Relaxed structures from a DFT study of these cases:
- a 2-atom Mo cluster on α-cristobalite SiO2(101) with 4.9 Cl per nm²
- a single Mo adatom on α-cristobalite SiO2(101) with 4.9 Cl per nm²
- a 3-atom Mo cluster on α-cristobalite SiO2(101) with 4.9 Cl per nm²
- a 4-atom Mo cluster on α-cristobalite SiO2(101) with 4.9 Cl per nm²
- a 5-atom Mo cluster on α-cristobalite SiO2(101) with 4.9 Cl per nm²
- a 6-atom Mo cluster on α-cristobalite SiO2(101) with 4.9 Cl per nm²

They can include metastable forms and reference structures, such as a clean host or a free molecule. Learned potentials proposed many of the starting structures, and made any amorphous part.

A slab (Cl8H8Mo2O56Si32), relaxed in r2SCAN+rVV10 with the first 40 atoms held:
106
Lattice="12.8567 0 0 -2.0524 12.6918 0 0 0 27.2" pbc="T T F"
H 7.08 2.814 2
H 3.353 5.987 2
H -0.375 9.16 2
H 8.755 12.333 2
H 1.73 0.184 2.474
H 10.859 3.357 2.474
H 7.132 6.53 2.474
H 3.405 9.703 2.474
O 5.86 1.102 3.332
O 2.133 4.275 3.332
O 11.262 7.448 3.332
O 7.535 10.621 3.332
Si 6.589 2.542 3.355
Si 2.862 5.715 3.355
Si -0.866 8.888 3.355
Si 8.264 12.061 3.355
Si 2.254 0.294 3.843
O 9.267 0.518 3.774
Si 11.383 3.467 3.843
O 5.539 3.691 3.774
Si 7.656 6.64 3.843
O 1.812 6.864 3.774
Si 3.929 9.813 3.843
O 10.941 10.037 3.774
O 0 2.816 3.898
O 9.129 5.989 3.898
O 5.402 9.162 3.898
O 1.675 12.335 3.898
Si 5.232 0.017 4.345
O 2.383 1.84 4.29
Si 1.505 3.19 4.345
O 11.512 5.013 4.29
Si 10.634 6.363 4.345
O 7.785 8.186 4.29
Si 6.907 9.536 4.345
O 4.058 11.359 4.29
O 7.806 2.578 4.414
O 4.078 5.75 4.414
O 0.351 8.923 4.414
O 9.48 12.096 4.414
Si 9.103 1.718 4.843
Si 5.376 4.892 4.843
Si 1.649 8.065 4.843
Si 10.778 11.238 4.844
O 10.407 2.674 4.866
O 6.68 5.847 4.865
O 2.953 9.02 4.865
O -0.774 12.193 4.865
O 5.264 0.644 5.835
O 1.537 3.832 5.831
O 10.671 6.987 5.834
O 6.939 10.163 5.837
O 8.907 1.108 6.323
O 5.176 4.286 6.323
O 1.451 7.458 6.322
O 10.578 10.649 6.332
O 0.334 2.092 7.333
Si 1.044 3.545 7.34
Si 10.173 6.717 7.344
Si 4.782 0.382 7.352
O 9.441 5.281 7.385
O 5.717 8.462 7.388
Si 6.446 9.9 7.351
O 2.016 11.629 7.404
O 11.05 0.616 7.797
Si 9.572 1.267 7.787
O 3.732 1.527 7.787
O 7.314 3.779 7.793
Si 5.84 4.441 7.788
O -0.012 4.676 7.801
O 3.593 6.954 7.793
Si 2.116 7.608 7.788
O 9.12 7.865 7.765
O -0.125 10.145 7.778
Si -1.605 10.787 7.795
O 5.408 11.051 7.793
O 9.718 2.822 8.191
O 5.993 5.996 8.194
O 2.26 9.16 8.206
O -1.476 12.337 8.235
Si 12.538 0.979 8.298
Si 8.798 4.136 8.317
Si 5.076 7.314 8.319
Si 1.355 10.487 8.327
O 6.04 0.463 8.359
O 2.29 3.606 8.363
O 11.423 6.783 8.361
O 7.704 9.959 8.365
O 8.631 0.501 8.845
Si 3.574 2.749 8.836
O 4.889 3.679 8.838
Si -0.157 5.914 8.835
O 1.169 6.829 8.829
Si 8.982 9.089 8.811
O 10.323 9.975 8.831
Si 5.252 12.276 8.84
Cl 12.502 1.731 10.188
Cl 8.731 4.733 10.247
Cl 5.01 7.928 10.243
Cl 1.26 11.087 10.253
Cl 3.303 2.069 10.711
Cl -0.439 5.276 10.725
Cl 8.714 8.334 10.68
Cl 4.958 11.607 10.715
Mo 8.599 12.537 11.77
Mo 9.525 10.809 12.213

A slab (Cl8H8Mo2O56Si32), relaxed in r2SCAN+rVV10 with the first 40 atoms held:
106
Lattice="12.8567 0 0 -2.0524 12.6918 0 0 0 27.2" pbc="T T F"
H 7.08 2.814 2
H 3.353 5.987 2
H -0.375 9.16 2
H 8.755 12.333 2
H 1.73 0.184 2.474
H 10.859 3.357 2.474
H 7.132 6.53 2.474
H 3.405 9.703 2.474
O 5.86 1.102 3.332
O 2.133 4.275 3.332
O 11.262 7.448 3.332
O 7.535 10.621 3.332
Si 6.589 2.542 3.355
Si 2.862 5.715 3.355
Si -0.866 8.888 3.355
Si 8.264 12.061 3.355
Si 2.254 0.294 3.843
O 9.267 0.518 3.774
Si 11.383 3.467 3.843
O 5.539 3.691 3.774
Si 7.656 6.64 3.843
O 1.812 6.864 3.774
Si 3.929 9.813 3.843
O 10.941 10.037 3.774
O 0 2.816 3.898
O 9.129 5.989 3.898
O 5.402 9.162 3.898
O 1.675 12.335 3.898
Si 5.232 0.017 4.345
O 2.383 1.84 4.29
Si 1.505 3.19 4.345
O 11.512 5.013 4.29
Si 10.634 6.363 4.345
O 7.785 8.186 4.29
Si 6.907 9.536 4.345
O 4.058 11.359 4.29
O 7.806 2.578 4.414
O 4.078 5.75 4.414
O 0.351 8.923 4.414
O 9.48 12.096 4.414
Si 9.103 1.718 4.844
Si 5.376 4.892 4.843
Si 1.649 8.065 4.842
Si 10.778 11.239 4.844
O 10.407 2.673 4.866
O 6.679 5.847 4.866
O 2.953 9.02 4.865
O -0.774 12.193 4.866
O 5.265 0.643 5.836
O 1.538 3.829 5.832
O 10.668 6.989 5.834
O 6.938 10.162 5.837
O 8.906 1.108 6.323
O 5.177 4.286 6.323
O 1.451 7.458 6.322
O 10.579 10.65 6.331
O 0.344 2.079 7.33
Si 1.048 3.536 7.34
Si 10.174 6.707 7.343
Si 4.785 0.373 7.352
O 9.45 5.267 7.373
O 5.729 8.451 7.391
Si 6.452 9.893 7.351
O 2.024 11.617 7.396
O 11.051 0.609 7.787
Si 9.572 1.261 7.789
O 3.73 1.512 7.792
O 7.317 3.774 7.79
Si 5.843 4.434 7.789
O -0.012 4.66 7.807
O 3.596 6.95 7.784
Si 2.118 7.6 7.786
O 9.115 7.845 7.78
O -0.121 10.141 7.772
Si -1.604 10.775 7.795
O 5.409 11.037 7.8
O 9.719 2.814 8.197
O 5.991 5.987 8.203
O 2.259 9.151 8.211
O -1.48 12.324 8.249
Si 12.537 0.969 8.291
Si 8.802 4.131 8.314
Si 5.078 7.308 8.319
Si 1.359 10.48 8.322
O 6.042 0.451 8.361
O 2.295 3.596 8.362
O 11.427 6.771 8.357
O 7.714 9.957 8.36
O 8.634 0.49 8.842
Si 3.577 2.738 8.836
O 4.894 3.665 8.837
Si -0.155 5.904 8.836
O 1.174 6.814 8.825
Si 8.984 9.078 8.817
O 10.331 9.952 8.823
Si 5.258 12.268 8.84
Cl 12.492 1.733 10.18
Cl 8.736 4.748 10.236
Cl 4.997 7.925 10.243
Cl 1.263 11.091 10.246
Cl 3.3 2.066 10.715
Cl -0.436 5.271 10.727
Cl 8.678 8.353 10.689
Cl 4.964 11.6 10.719
Mo 8.474 11.05 12.114
Mo 10.205 12.076 12.054

A slab (Cl8H8Mo2O56Si32), relaxed in r2SCAN+rVV10 with the first 40 atoms held:
106
Lattice="12.8567 0 0 -2.0524 12.6918 0 0 0 27.2" pbc="T T F"
H 7.08 2.814 2
H 3.353 5.987 2
H -0.375 9.16 2
H 8.755 12.333 2
H 1.73 0.184 2.474
H 10.859 3.357 2.474
H 7.132 6.53 2.474
H 3.405 9.703 2.474
O 5.86 1.102 3.332
O 2.133 4.275 3.332
O 11.262 7.448 3.332
O 7.535 10.621 3.332
Si 6.589 2.542 3.355
Si 2.862 5.715 3.355
Si -0.866 8.888 3.355
Si 8.264 12.061 3.355
Si 2.254 0.294 3.843
O 9.267 0.518 3.774
Si 11.383 3.467 3.843
O 5.539 3.691 3.774
Si 7.656 6.64 3.843
O 1.812 6.864 3.774
Si 3.929 9.813 3.843
O 10.941 10.037 3.774
O 0 2.816 3.898
O 9.129 5.989 3.898
O 5.402 9.162 3.898
O 1.675 12.335 3.898
Si 5.232 0.017 4.345
O 2.383 1.84 4.29
Si 1.505 3.19 4.345
O 11.512 5.013 4.29
Si 10.634 6.363 4.345
O 7.785 8.186 4.29
Si 6.907 9.536 4.345
O 4.058 11.359 4.29
O 7.806 2.578 4.414
O 4.078 5.75 4.414
O 0.351 8.923 4.414
O 9.48 12.096 4.414
Si 9.104 1.719 4.843
Si 5.376 4.892 4.843
Si 1.649 8.065 4.843
Si 10.778 11.238 4.843
O 10.407 2.674 4.866
O 6.679 5.848 4.865
O 2.952 9.021 4.865
O -0.775 12.193 4.865
O 5.265 0.646 5.835
O 1.539 3.82 5.834
O 10.663 6.992 5.835
O 6.942 10.167 5.833
O 8.906 1.114 6.324
O 5.179 4.287 6.324
O 1.452 7.459 6.324
O 10.581 10.633 6.324
Si 4.768 0.393 7.349
Si 1.046 3.566 7.349
Si 6.445 9.905 7.344
O 0.318 2.127 7.391
O 9.445 5.297 7.396
Si 10.175 6.735 7.351
O 5.715 8.469 7.386
O 1.989 11.646 7.395
O 11.052 0.616 7.79
Si 9.579 1.277 7.785
O 3.73 1.547 7.781
O 7.321 3.788 7.793
Si 5.847 4.447 7.788
O 0.004 4.72 7.779
O 3.593 6.96 7.796
Si 2.119 7.621 7.788
O 9.131 7.886 7.789
O -0.133 10.134 7.794
Si -1.606 10.796 7.787
O 5.402 11.06 7.774
O 9.722 2.83 8.194
O 5.995 6.004 8.19
O 2.27 9.178 8.188
O -1.457 12.351 8.188
Si 12.536 0.978 8.321
Si 8.804 4.148 8.324
Si 5.078 7.319 8.318
Si 1.351 10.493 8.322
O 6.023 0.458 8.367
O 2.299 3.635 8.365
O 11.428 6.806 8.365
O 7.695 9.975 8.363
O 8.629 0.508 8.838
Si 3.575 2.767 8.835
O 4.898 3.687 8.842
Si -0.15 5.938 8.834
O 1.169 6.862 8.843
Si 8.979 9.114 8.83
O 10.3 10.033 8.839
Si 5.251 12.285 8.817
Cl 12.458 1.577 10.247
Cl 5.015 7.932 10.244
Cl 1.283 11.093 10.25
Cl 8.73 4.75 10.251
Cl 3.296 2.08 10.706
Cl -0.43 5.251 10.705
Cl 8.693 8.449 10.716
Cl 4.995 11.595 10.705
Mo 8.006 11.668 11.778
Mo 8.128 12.147 13.724

A slab (Cl8H8Mo2O56Si32), relaxed in r2SCAN+rVV10 with the first 40 atoms held:
106
Lattice="12.8567 0 0 -2.0524 12.6918 0 0 0 27.2" pbc="T T F"
H 7.08 2.814 2
H 3.353 5.987 2
H -0.375 9.16 2
H 8.755 12.333 2
H 1.73 0.184 2.474
H 10.859 3.357 2.474
H 7.132 6.53 2.474
H 3.405 9.703 2.474
O 5.86 1.102 3.332
O 2.133 4.275 3.332
O 11.262 7.448 3.332
O 7.535 10.621 3.332
Si 6.589 2.542 3.355
Si 2.862 5.715 3.355
Si -0.866 8.888 3.355
Si 8.264 12.061 3.355
Si 2.254 0.294 3.843
O 9.267 0.518 3.774
Si 11.383 3.467 3.843
O 5.539 3.691 3.774
Si 7.656 6.64 3.843
O 1.812 6.864 3.774
Si 3.929 9.813 3.843
O 10.941 10.037 3.774
O 0 2.816 3.898
O 9.129 5.989 3.898
O 5.402 9.162 3.898
O 1.675 12.335 3.898
Si 5.232 0.017 4.345
O 2.383 1.84 4.29
Si 1.505 3.19 4.345
O 11.512 5.013 4.29
Si 10.634 6.363 4.345
O 7.785 8.186 4.29
Si 6.907 9.536 4.345
O 4.058 11.359 4.29
O 7.806 2.578 4.414
O 4.078 5.75 4.414
O 0.351 8.923 4.414
O 9.48 12.096 4.414
Si 9.104 1.719 4.843
Si 5.376 4.892 4.842
Si 1.649 8.065 4.844
Si 10.778 11.238 4.844
O 10.407 2.675 4.866
O 6.68 5.847 4.866
O 2.952 9.021 4.865
O -0.775 12.193 4.865
O 5.268 0.648 5.833
O 1.538 3.82 5.834
O 10.668 6.993 5.834
O 6.937 10.165 5.835
O 8.905 1.113 6.323
O 5.177 4.287 6.324
O 1.453 7.46 6.325
O 10.583 10.633 6.325
Si 4.774 0.392 7.347
O 0.32 2.131 7.401
Si 1.048 3.569 7.35
O 9.45 5.305 7.401
Si 10.18 6.743 7.35
O 5.723 8.473 7.401
Si 6.45 9.912 7.352
O 1.993 11.646 7.393
O 11.054 0.618 7.786
Si 9.579 1.275 7.784
O 3.733 1.547 7.776
O 7.325 3.791 7.781
Si 5.85 4.45 7.784
O 0.007 4.723 7.781
O 3.598 6.963 7.791
Si 2.123 7.622 7.788
O 9.137 7.897 7.778
O -0.131 10.136 7.793
Si -1.605 10.796 7.788
O 5.407 11.063 7.787
O 9.725 2.833 8.184
O 5.998 6.005 8.191
O 2.271 9.179 8.188
O -1.455 12.353 8.188
Si 12.535 0.976 8.322
Si 8.807 4.148 8.315
Si 5.08 7.321 8.324
Si 1.353 10.494 8.32
O 6.028 0.463 8.362
O 2.304 3.639 8.364
O 11.434 6.813 8.363
O 7.706 9.984 8.365
O 8.631 0.515 8.84
Si 3.58 2.767 8.825
O 4.908 3.682 8.842
Si -0.147 5.943 8.834
O 1.175 6.862 8.844
Si 8.982 9.115 8.833
O 10.304 10.037 8.844
Si 5.255 12.289 8.832
Cl 1.286 11.097 10.248
Cl 12.455 1.571 10.251
Cl 8.716 4.731 10.254
Cl 5.004 7.917 10.253
Cl 3.316 2.079 10.703
Cl -0.435 5.256 10.705
Cl 8.701 8.423 10.703
Cl 4.973 11.621 10.715
Mo 6.669 2.421 11.756
Mo 6.606 2.769 13.731

A slab (Cl8H8Mo2O56Si32), relaxed in r2SCAN+rVV10 with the first 40 atoms held:
106
Lattice="12.8567 0 0 -2.0524 12.6918 0 0 0 27.2" pbc="T T F"
H 7.08 2.814 2
H 3.353 5.987 2
H -0.375 9.16 2
H 8.755 12.333 2
H 1.73 0.184 2.474
H 10.859 3.357 2.474
H 7.132 6.53 2.474
H 3.405 9.703 2.474
O 5.86 1.102 3.332
O 2.133 4.275 3.332
O 11.262 7.448 3.332
O 7.535 10.621 3.332
Si 6.589 2.542 3.355
Si 2.862 5.715 3.355
Si -0.866 8.888 3.355
Si 8.264 12.061 3.355
Si 2.254 0.294 3.843
O 9.267 0.518 3.774
Si 11.383 3.467 3.843
O 5.539 3.691 3.774
Si 7.656 6.64 3.843
O 1.812 6.864 3.774
Si 3.929 9.813 3.843
O 10.941 10.037 3.774
O 0 2.816 3.898
O 9.129 5.989 3.898
O 5.402 9.162 3.898
O 1.675 12.335 3.898
Si 5.232 0.017 4.345
O 2.383 1.84 4.29
Si 1.505 3.19 4.345
O 11.512 5.013 4.29
Si 10.634 6.363 4.345
O 7.785 8.186 4.29
Si 6.907 9.536 4.345
O 4.058 11.359 4.29
O 7.806 2.578 4.414
O 4.078 5.75 4.414
O 0.351 8.923 4.414
O 9.48 12.096 4.414
Si 9.098 1.719 4.834
Si 10.78 11.244 4.839
O 10.413 2.659 4.865
Si 5.386 4.89 4.859
O 6.672 5.865 4.856
Si 1.645 8.06 4.855
O 2.95 9.017 4.865
O -0.772 12.195 4.869
O 5.219 0.622 5.847
O 1.572 3.819 5.822
O 10.717 7.032 5.822
O 6.887 10.126 5.857
O 8.839 1.079 6.289
O 1.402 7.466 6.332
O 10.552 10.713 6.345
O 5.304 4.285 6.354
O 9.22 5.323 7.094
Si 10.008 6.719 7.231
O 0.191 2.19 7.327
Si 0.95 3.633 7.288
Si 6.272 9.921 7.337
Si 4.674 0.424 7.354
O 5.409 8.557 7.387
O 1.878 11.681 7.452
O -0.101 4.817 7.558
O 9.022 7.95 7.617
O 3.644 1.616 7.727
O 5.329 11.17 7.728
O 10.92 0.636 7.815
Si 9.45 1.337 7.756
Si -1.734 10.88 7.843
Si 5.835 4.528 7.879
Si 1.893 7.606 7.868
O -0.27 10.23 7.933
O 9.666 2.89 8.048
O 3.369 6.943 7.987
O 7.304 3.946 8.183
O 5.849 6.116 8.19
Si 12.391 1.07 8.252
O 2.076 9.173 8.251
O -1.615 12.438 8.311
O 5.903 0.507 8.399
O 2.138 3.654 8.383
Si 8.907 4.307 8.387
Si 4.875 7.382 8.368
O 7.487 9.896 8.414
Si 1.245 10.539 8.4
O 11.069 6.653 8.485
Si 8.843 9.102 8.73
O 8.502 0.62 8.839
Si 3.469 2.826 8.794
O 4.758 3.78 8.826
O 0.826 6.888 8.84
O 10.098 10.103 8.816
Si 5.156 12.352 8.822
Si -0.378 5.767 8.888
Cl 12.253 1.889 10.19
Mo 9.958 5.588 10.287
Cl 4.939 8.015 10.289
Cl 1.256 11.146 10.328
Cl 8.7 8.249 10.587
Cl 3.189 2.093 10.658
Cl 4.933 11.613 10.682
Mo 11.684 4.448 10.798
Cl 8.408 4.959 11.87
Cl -0.568 5.843 12.519

A slab (Cl8H8Mo2O56Si32), relaxed in PBEsol with the first 40 atoms held:
106
Lattice="12.8567 0 0 -2.0524 12.6918 0 0 0 27.2" pbc="T T F"
H 7.08 2.814 2
H 3.353 5.987 2
H -0.375 9.16 2
H 8.755 12.333 2
H 1.73 0.184 2.474
H 10.859 3.357 2.474
H 7.132 6.53 2.474
H 3.405 9.703 2.474
O 5.86 1.102 3.332
O 2.133 4.275 3.332
O 11.262 7.448 3.332
O 7.535 10.621 3.332
Si 6.589 2.542 3.355
Si 2.862 5.715 3.355
Si -0.866 8.888 3.355
Si 8.264 12.061 3.355
Si 2.254 0.294 3.843
O 9.267 0.518 3.774
Si 11.383 3.467 3.843
O 5.539 3.691 3.774
Si 7.656 6.64 3.843
O 1.812 6.864 3.774
Si 3.929 9.813 3.843
O 10.941 10.037 3.774
O 0 2.816 3.898
O 9.129 5.989 3.898
O 5.402 9.162 3.898
O 1.675 12.335 3.898
Si 5.232 0.017 4.345
O 2.383 1.84 4.29
Si 1.505 3.19 4.345
O 11.512 5.013 4.29
Si 10.634 6.363 4.345
O 7.785 8.186 4.29
Si 6.907 9.536 4.345
O 4.058 11.359 4.29
O 7.806 2.578 4.414
O 4.078 5.75 4.414
O 0.351 8.923 4.414
O 9.48 12.096 4.414
Si 9.106 1.718 4.855
O 10.414 2.675 4.882
Si 5.379 4.891 4.856
O 6.686 5.85 4.882
Si 1.652 8.064 4.856
O 2.959 9.022 4.882
Si 10.781 11.238 4.855
O -0.769 12.196 4.883
O 5.265 0.642 5.846
O 1.532 3.808 5.849
O 10.663 6.986 5.847
O 6.936 10.156 5.849
O 8.906 1.114 6.345
O 5.179 4.291 6.348
O 1.456 7.463 6.347
O 10.581 10.645 6.349
Si 4.783 0.389 7.373
O 0.328 2.105 7.439
Si 1.05 3.554 7.375
O 9.444 5.277 7.416
Si 10.172 6.72 7.368
O 5.712 8.462 7.43
Si 6.447 9.902 7.374
O 2.011 11.634 7.432
O 11.048 0.598 7.825
Si 9.573 1.273 7.818
O 3.726 1.541 7.801
O 7.321 3.768 7.832
Si 5.847 4.445 7.821
O -0.006 4.704 7.808
O 3.595 6.939 7.838
Si 2.121 7.617 7.822
O 9.105 7.862 7.803
O -0.113 10.129 7.809
Si -1.594 10.782 7.818
O 5.404 11.06 7.812
O 9.74 2.827 8.242
O 6.009 6.001 8.243
O 2.288 9.171 8.249
O -1.457 12.333 8.271
O 6.037 0.478 8.394
Si 12.528 0.96 8.37
O 2.304 3.642 8.396
Si 8.804 4.14 8.369
O 11.423 6.806 8.394
Si 5.077 7.316 8.377
O 7.708 9.98 8.394
Si 1.363 10.492 8.374
Si 8.983 9.098 8.848
O 8.631 0.513 8.889
Si 3.577 2.756 8.87
O 4.901 3.684 8.888
Si -0.155 5.927 8.868
O 1.169 6.853 8.881
O 10.34 9.968 8.868
Si 5.251 12.279 8.876
Cl 12.448 1.605 10.309
Cl 8.739 4.744 10.299
Cl 5.016 7.917 10.308
Cl 1.268 11.086 10.304
Cl 3.283 2.075 10.745
Cl 8.716 8.376 10.744
Cl -0.438 5.257 10.751
Cl 4.962 11.612 10.756
Mo 8.647 12.396 11.742
Mo 9.441 10.724 12.218

A slab (Cl8H8Mo2O56Si32), relaxed in rev-vdW-DF2 with the first 40 atoms held:
106
Lattice="12.8567 0 0 -2.0524 12.6918 0 0 0 27.2" pbc="T T F"
H 7.08 2.814 2
H 3.353 5.987 2
H -0.375 9.16 2
H 8.755 12.333 2
H 1.73 0.184 2.474
H 10.859 3.357 2.474
H 7.132 6.53 2.474
H 3.405 9.703 2.474
O 5.86 1.102 3.332
O 2.133 4.275 3.332
O 11.262 7.448 3.332
O 7.535 10.621 3.332
Si 6.589 2.542 3.355
Si 2.862 5.715 3.355
Si -0.866 8.888 3.355
Si 8.264 12.061 3.355
Si 2.254 0.294 3.843
O 9.267 0.518 3.774
Si 11.383 3.467 3.843
O 5.539 3.691 3.774
Si 7.656 6.64 3.843
O 1.812 6.864 3.774
Si 3.929 9.813 3.843
O 10.941 10.037 3.774
O 0 2.816 3.898
O 9.129 5.989 3.898
O 5.402 9.162 3.898
O 1.675 12.335 3.898
Si 5.232 0.017 4.345
O 2.383 1.84 4.29
Si 1.505 3.19 4.345
O 11.512 5.013 4.29
Si 10.634 6.363 4.345
O 7.785 8.186 4.29
Si 6.907 9.536 4.345
O 4.058 11.359 4.29
O 7.806 2.578 4.414
O 4.078 5.75 4.414
O 0.351 8.923 4.414
O 9.48 12.096 4.414
Si 9.104 1.714 4.861
O 10.415 2.675 4.893
Si 5.377 4.888 4.861
O 6.688 5.848 4.892
Si 1.65 8.061 4.862
O 2.96 9.021 4.892
Si 10.779 11.234 4.862
O -0.766 12.194 4.892
O 5.262 0.65 5.847
O 1.537 3.835 5.843
O 10.671 6.993 5.847
O 6.939 10.169 5.849
O 8.898 1.093 6.347
O 5.168 4.271 6.348
O 1.444 7.444 6.348
O 10.569 10.629 6.354
Si 4.767 0.392 7.371
O 0.323 2.096 7.371
Si 1.033 3.559 7.362
O 9.435 5.279 7.413
Si 10.162 6.729 7.364
O 5.708 8.458 7.412
Si 6.434 9.909 7.37
O 2.001 11.628 7.427
O 11.055 0.569 7.822
Si 9.578 1.25 7.817
O 3.699 1.539 7.799
O 7.322 3.736 7.817
Si 5.849 4.425 7.818
O -0.039 4.696 7.81
O 3.598 6.91 7.822
Si 2.123 7.594 7.82
O 9.09 7.88 7.777
O -0.122 10.096 7.806
Si -1.6 10.77 7.824
O 5.376 11.061 7.805
O 9.757 2.813 8.221
O 6.03 5.988 8.225
O 2.299 9.155 8.234
Si 12.544 0.961 8.338
O -1.436 12.329 8.258
O 6.021 0.489 8.4
O 2.277 3.64 8.405
Si 8.808 4.12 8.356
O 11.407 6.816 8.404
Si 5.084 7.299 8.358
O 7.685 9.988 8.41
Si 1.361 10.472 8.364
O 8.629 0.501 8.896
Si 3.558 2.756 8.875
O 4.892 3.678 8.891
Si -0.173 5.925 8.875
O 1.167 6.837 8.885
Si 8.964 9.095 8.852
O 10.315 9.985 8.885
Si 5.234 12.281 8.877
Cl 12.486 1.67 10.257
Cl 8.724 4.702 10.302
Cl 5.008 7.9 10.298
Cl 1.254 11.061 10.305
Cl 8.693 8.326 10.727
Cl 3.278 2.062 10.757
Cl -0.461 5.26 10.767
Cl 4.935 11.596 10.759
Mo 8.603 12.486 12.034
Mo 9.431 10.809 12.467

A slab (Cl8H8Mo2O56Si32), relaxed in PBEsol with the first 40 atoms held:
106
Lattice="12.8567 0 0 -2.0524 12.6918 0 0 0 27.2" pbc="T T F"
H 7.08 2.814 2
H 3.353 5.987 2
H -0.375 9.16 2
H 8.755 12.333 2
H 1.73 0.184 2.474
H 10.859 3.357 2.474
H 7.132 6.53 2.474
H 3.405 9.703 2.474
O 5.86 1.102 3.332
O 2.133 4.275 3.332
O 11.262 7.448 3.332
O 7.535 10.621 3.332
Si 6.589 2.542 3.355
Si 2.862 5.715 3.355
Si -0.866 8.888 3.355
Si 8.264 12.061 3.355
Si 2.254 0.294 3.843
O 9.267 0.518 3.774
Si 11.383 3.467 3.843
O 5.539 3.691 3.774
Si 7.656 6.64 3.843
O 1.812 6.864 3.774
Si 3.929 9.813 3.843
O 10.941 10.037 3.774
O 0 2.816 3.898
O 9.129 5.989 3.898
O 5.402 9.162 3.898
O 1.675 12.335 3.898
Si 5.232 0.017 4.345
O 2.383 1.84 4.29
Si 1.505 3.19 4.345
O 11.512 5.013 4.29
Si 10.634 6.363 4.345
O 7.785 8.186 4.29
Si 6.907 9.536 4.345
O 4.058 11.359 4.29
O 7.806 2.578 4.414
O 4.078 5.75 4.414
O 0.351 8.923 4.414
O 9.48 12.096 4.414
Si 9.106 1.718 4.855
O 10.413 2.677 4.883
Si 5.379 4.891 4.857
O 6.685 5.85 4.882
Si 1.652 8.064 4.856
O 2.959 9.023 4.882
Si 10.781 11.237 4.856
O -0.768 12.195 4.882
O 5.267 0.64 5.848
O 1.535 3.807 5.848
O 10.658 6.989 5.848
O 6.936 10.161 5.845
O 8.904 1.124 6.348
O 5.182 4.293 6.349
O 1.454 7.466 6.348
O 10.588 10.634 6.347
Si 4.767 0.396 7.37
Si 1.05 3.574 7.376
O 9.445 5.295 7.433
Si 10.178 6.735 7.375
O 5.713 8.467 7.427
Si 6.443 9.908 7.366
O 1.98 11.649 7.43
O 0.314 2.137 7.461
O 11.054 0.608 7.82
Si 9.581 1.281 7.816
O 3.724 1.558 7.797
O 7.323 3.778 7.837
Si 5.848 4.452 7.823
O 0.005 4.739 7.793
O 3.593 6.951 7.839
Si 2.12 7.629 7.822
O 9.123 7.886 7.822
O -0.131 10.123 7.841
Si -1.601 10.805 7.819
O 5.389 11.061 7.799
O 9.736 2.834 8.246
O 6.01 6.008 8.244
O 2.289 9.187 8.235
O -1.438 12.36 8.234
O 6.018 0.471 8.404
Si 12.53 0.977 8.386
O 2.306 3.663 8.395
Si 8.806 4.151 8.38
O 11.429 6.826 8.4
Si 5.077 7.322 8.376
O 7.697 9.995 8.39
Si 1.353 10.499 8.378
Si 5.251 12.289 8.849
O 8.632 0.514 8.882
Si 3.575 2.771 8.869
O 4.905 3.691 8.892
Si -0.149 5.945 8.869
O 1.172 6.878 8.894
Si 8.98 9.124 8.859
O 10.307 10.042 8.885
Cl 12.428 1.527 10.327
Cl 8.736 4.753 10.309
Cl 5.016 7.928 10.306
Cl 1.297 11.093 10.31
Cl 3.277 2.082 10.74
Cl -0.434 5.248 10.739
Cl 8.682 8.487 10.768
Cl 4.997 11.613 10.758
Mo 7.602 11.153 11.92
Mo 7.747 11.578 13.777

A slab (Cl8H8Mo2O56Si32), relaxed in rev-vdW-DF2 with the first 40 atoms held:
106
Lattice="12.8567 0 0 -2.0524 12.6918 0 0 0 27.2" pbc="T T F"
H 7.08 2.814 2
H 3.353 5.987 2
H -0.375 9.16 2
H 8.755 12.333 2
H 1.73 0.184 2.474
H 10.859 3.357 2.474
H 7.132 6.53 2.474
H 3.405 9.703 2.474
O 5.86 1.102 3.332
O 2.133 4.275 3.332
O 11.262 7.448 3.332
O 7.535 10.621 3.332
Si 6.589 2.542 3.355
Si 2.862 5.715 3.355
Si -0.866 8.888 3.355
Si 8.264 12.061 3.355
Si 2.254 0.294 3.843
O 9.267 0.518 3.774
Si 11.383 3.467 3.843
O 5.539 3.691 3.774
Si 7.656 6.64 3.843
O 1.812 6.864 3.774
Si 3.929 9.813 3.843
O 10.941 10.037 3.774
O 0 2.816 3.898
O 9.129 5.989 3.898
O 5.402 9.162 3.898
O 1.675 12.335 3.898
Si 5.232 0.017 4.345
O 2.383 1.84 4.29
Si 1.505 3.19 4.345
O 11.512 5.013 4.29
Si 10.634 6.363 4.345
O 7.785 8.186 4.29
Si 6.907 9.536 4.345
O 4.058 11.359 4.29
O 7.806 2.578 4.414
O 4.078 5.75 4.414
O 0.351 8.923 4.414
O 9.48 12.096 4.414
Si 9.105 1.715 4.861
O 10.415 2.675 4.893
Si 5.377 4.888 4.862
O 6.687 5.849 4.892
Si 1.65 8.06 4.862
O 2.96 9.021 4.892
Si 10.779 11.234 4.861
O -0.767 12.194 4.892
O 5.264 0.652 5.847
O 1.539 3.826 5.846
O 10.664 6.997 5.847
O 6.94 10.172 5.846
O 8.896 1.1 6.348
O 5.171 4.272 6.349
O 1.444 7.445 6.349
O 10.572 10.617 6.348
Si 4.757 0.401 7.368
O 0.309 2.126 7.42
Si 1.036 3.576 7.369
O 9.439 5.292 7.424
Si 10.165 6.743 7.371
O 5.709 8.464 7.413
Si 6.435 9.913 7.366
O 1.981 11.642 7.422
O 11.058 0.572 7.811
Si 9.585 1.259 7.814
O 3.7 1.556 7.794
O 7.328 3.744 7.819
Si 5.854 4.43 7.819
O -0.024 4.732 7.791
O 3.599 6.917 7.822
Si 2.126 7.605 7.819
O 9.102 7.896 7.798
O -0.127 10.09 7.819
Si -1.599 10.778 7.816
O 5.372 11.067 7.793
O 9.759 2.821 8.225
O 6.032 5.995 8.223
O 2.307 9.17 8.219
O -1.42 12.343 8.216
O 6.01 0.488 8.405
Si 12.543 0.96 8.356
O 2.285 3.664 8.405
Si 8.812 4.13 8.364
O 11.413 6.834 8.408
Si 5.086 7.304 8.358
O 7.682 10.003 8.406
Si 1.358 10.477 8.361
O 8.631 0.506 8.89
Si 3.559 2.771 8.874
O 4.899 3.685 8.894
Si -0.166 5.942 8.874
O 1.17 6.862 8.895
Si 8.964 9.116 8.868
O 10.299 10.034 8.892
Si 5.235 12.289 8.859
Cl 12.444 1.537 10.302
Cl 8.724 4.718 10.306
Cl 5.008 7.904 10.299
Cl 1.273 11.064 10.304
Cl 3.27 2.069 10.751
Cl -0.452 5.237 10.75
Cl 8.678 8.431 10.759
Cl 4.968 11.595 10.755
Mo 8.027 11.766 12.002
Mo 8.164 12.209 13.864
